Orthorhombic Tl2ZnS2 from first principles

Tl2ZnS2 was modelled from Rb2ZnS2 (Ibam; itself a constructed crystal) by replacing Rb by Tl.

How was it computed?
We optimised the atoms and lattice with plane-wave r2SCAN in VASP, keeping the symmetry. We then ran the hybrid HSE06 (VASP) on the result. For comparison we relaxed it with PBEsol (GPAW) and the machine-learned potential PET-OMAD-S.

Computing times, on virtual CPUs of a shared AMD EPYC server
Method | k-points | One run
r2SCAN (VASP) | 6×6×6 | not given
r2SCAN (GPAW) | 6×6×6 | 8.9 min on 8 CPUs
PBEsol (GPAW) | 6×6×6 | 2.5 min on 8 CPUs
revTPSS (VASP) | 6×6×6 | not given
MGGAC (VASP) | 6×6×6 | not given
r2SCAN0 (VASP) | 3×3×3 | not given
HSE06 (VASP) | 3×3×3 | not given
PET-OMAD-S | n/a | under 1 s on 1 CPU
One run is the wall time to compute the 10-atom cell from scratch, at fixed geometry with those k-points, plus any analysis of its bands, orbitals and charges, which differs between methods. Semilocal runs correct the energies, forces and stresses of HSE06 (VASP) for a coarse k-mesh, and a single run's time leaves them out.

Spin-orbit coupling is left out of the properties listed below, though the crystal holds Tl. The formation energy's elemental references include the S8 molecule. The HSE06 k-mesh is coarse, which can put its gap about 0.05 eV off.

Where are the atoms?
data_Tl2ZnS2
_symmetry_space_group_name_H-M 'Ibam'
_symmetry_Int_Tables_number 72
_cell_length_a 6.697
_cell_length_b 12.75
_cell_length_c 6.151
_cell_angle_alpha 90
_cell_angle_beta 90
_cell_angle_gamma 90
loop_
_atom_site_label
_atom_site_fract_x
_atom_site_fract_y
_atom_site_fract_z
S1 0.3103 0.4002 0
Zn1 0 0 0.25
Tl1 0.342 0.1481 0

What does the calculation predict?
Property | r2SCAN | HSE06 | PBEsol | PET-OMAD-S
Band gap (eV) | 1.31 | 1.75 | 0.87 | n/a
Formation energy (eV/atom) | −0.578 | n/a | −0.433 | −0.441
Volume per atom (Å³) | 26.26 | n/a | 24.92 | 25.17
Harmonic-mean electron mass (m_e) | 0.337 | n/a | 0.322 | n/a
Harmonic-mean hole mass (m_e) | 0.78 | n/a | 0.77 | n/a

In r2SCAN the gap is indirect; the valence edge is mainly S p; the conduction edge is mainly Tl p and Zn s. r2SCAN0 typically makes a semiconductor's gap 0.7 eV too wide. The hybrid r2SCAN0 in the program VASP disagrees on the band gap, giving 2.62 eV.

What is known of its stability?
At 0 K, PET-OMAD-S finds it unstable against strain.